Relaxed structures: R-3m Sb2Te3(0001) on R-3m YOF(0001)

3 cells of Sb2Te3(0001) on 4 of YOF(0001), with [1-100] along [1-210]; the film is strained by +2.1% and +2.1% in the plane and −2.6% along its normal. The learned potential PET-MAD placed the film on the substrate, for up to three pairs of terminations. DFT then relaxed up to 6 Å on each side of the interface, with the rest of the substrate held and the rest of the film rigid, and the same atoms of each slab alone.

The interface (24 F, 24 O, 18 Sb, 27 Te and 24 Y atoms), relaxed in r2SCAN+rVV10:
117
Lattice="7.5721 0 0 -3.786 6.5576 0 0 0 61.44" pbc="T T F"
F 1.896 1.097 6.817
F 5.682 1.097 6.817
F 0.003 4.375 6.817
F 3.789 4.375 6.817
Y 0 2.186 7.879
Y 3.786 2.186 7.879
Y -1.893 5.464 7.879
Y 1.893 5.464 7.879
O 0.001 0 8.45
O 3.788 0 8.45
O -1.891 3.279 8.45
O 1.895 3.279 8.45
O 0 2.186 10.135
O 3.787 2.186 10.135
O -1.893 5.465 10.135
O 1.894 5.465 10.135
Y -0.001 0.001 10.698
Y 3.785 0.001 10.698
Y -1.894 3.279 10.698
Y 1.892 3.279 10.698
F 1.893 1.093 11.757
F 5.679 1.093 11.757
F 0 4.372 11.757
F 3.786 4.372 11.757
F 0 0 13.114
F 3.786 0 13.114
F -1.893 3.279 13.114
F 1.893 3.279 13.114
Y 1.893 1.093 14.16
Y 5.679 1.093 14.16
Y 0 4.372 14.16
Y 3.786 4.372 14.16
O 0 2.186 14.715
O 3.786 2.186 14.715
O -1.893 5.465 14.715
O 1.893 5.465 14.715
O 1.893 1.093 16.432
O 5.679 1.093 16.432
O 0 4.372 16.432
O 3.786 4.372 16.432
Y 0 2.186 16.988
Y 3.786 2.186 16.988
Y -1.893 5.465 16.988
Y 1.893 5.465 16.988
F 0 0 18.034
F 3.786 0 18.034
F -1.893 3.279 18.034
F 1.893 3.279 18.034
F 0 2.186 19.4
F 3.786 2.186 19.4
F -1.894 5.465 19.4
F 1.892 5.464 19.4
Y 0.002 0.002 20.444
Y 3.786 0 20.448
Y 1.89 3.281 20.444
Y 5.678 3.276 20.444
O 1.895 1.096 21.009
O 5.68 1.09 21.009
O -0.004 4.373 21.009
O 3.785 4.372 21.007
O 0.007 0.004 22.692
O 3.786 0 22.701
O 1.885 3.284 22.692
O 5.678 3.272 22.693
Y 3.785 4.372 23.249
Y 1.891 1.098 23.259
Y 5.684 1.092 23.259
Y -0.004 4.369 23.26
F -0.001 2.186 24.329
F 3.751 2.195 24.304
F -1.884 5.432 24.306
F 1.918 5.49 24.307
Te 1.206 0.053 27.226
Te 5.064 2.173 27.229
Te 1.181 4.331 27.227
Sb 3.747 0 28.871
Sb -0.039 2.185 28.863
Sb 3.748 4.372 28.904
Te 2.515 2.195 30.825
Te -1.325 4.393 30.823
Te 2.477 6.526 30.824
Sb 1.225 0 32.765
Sb 5.011 2.186 32.765
Sb 1.225 4.372 32.765
Te 3.746 0 34.427
Te -0.04 2.186 34.427
Te 3.746 4.372 34.427
Te 6.272 0 37.349
Te 2.486 2.186 37.349
Te -1.3 4.372 37.349
Sb 1.224 0 39.009
Sb 5.01 2.186 39.009
Sb 1.224 4.372 39.009
Te 3.747 0 40.941
Te -0.039 2.186 40.941
Te 3.747 4.372 40.941
Sb 6.273 0 42.873
Sb 2.487 2.186 42.873
Sb -1.299 4.372 42.873
Te 1.222 0 44.535
Te 5.008 2.186 44.535
Te 1.222 4.372 44.535
Te 3.748 0 47.457
Te -0.038 2.186 47.457
Te 3.748 4.372 47.457
Sb 6.272 0 49.117
Sb 2.486 2.186 49.117
Sb -1.3 4.372 49.117
Te 1.223 0 51.046
Te 5.009 2.186 51.046
Te 1.223 4.371 51.046
Sb -0.035 2.183 52.988
Sb 3.751 4.369 52.988
Sb -0.035 6.555 52.988
Te 2.487 2.183 54.645
Te -1.299 4.369 54.645
Te 2.488 6.555 54.645

The strained slab of R-3m Sb2Te3(0001) alone (18 Sb and 27 Te atoms), relaxed in r2SCAN+rVV10:
45
Lattice="7.5721 0 0 -3.786 6.5576 0 0 0 40.96" pbc="T T F"
Te 5.007 2.179 6.779
Te 1.22 4.363 6.777
Te -2.566 6.549 6.779
Sb -0.04 2.185 8.432
Sb 3.746 4.37 8.433
Sb -0.039 6.555 8.431
Te 2.484 2.181 10.373
Te -1.3 4.369 10.373
Te 2.484 6.555 10.373
Sb 5.012 2.182 12.302
Sb 1.226 4.368 12.302
Sb -2.56 6.554 12.302
Te -0.04 2.183 13.964
Te 3.746 4.369 13.964
Te -0.04 6.555 13.964
Te 2.486 2.183 16.886
Te -1.3 4.369 16.886
Te 2.486 6.555 16.886
Sb 5.011 2.183 18.546
Sb 1.225 4.369 18.546
Sb -2.561 6.555 18.546
Te -0.039 2.183 20.478
Te 3.747 4.369 20.478
Te -0.039 6.555 20.478
Sb 2.488 2.182 22.41
Sb -1.298 4.368 22.41
Sb 2.488 6.554 22.41
Te 5.008 2.183 24.072
Te 1.222 4.369 24.072
Te -2.564 6.555 24.072
Te -0.038 2.183 26.994
Te 3.748 4.369 26.994
Te -0.038 6.555 26.994
Sb 2.487 2.183 28.654
Sb -1.299 4.369 28.654
Sb 2.487 6.555 28.654
Te 5.009 2.182 30.583
Te 1.223 4.368 30.583
Te -2.563 6.554 30.583
Sb -0.034 2.18 32.525
Sb 3.752 4.366 32.525
Sb -0.034 6.552 32.525
Te 2.488 2.18 34.182
Te -1.298 4.366 34.182
Te 2.488 6.552 34.182
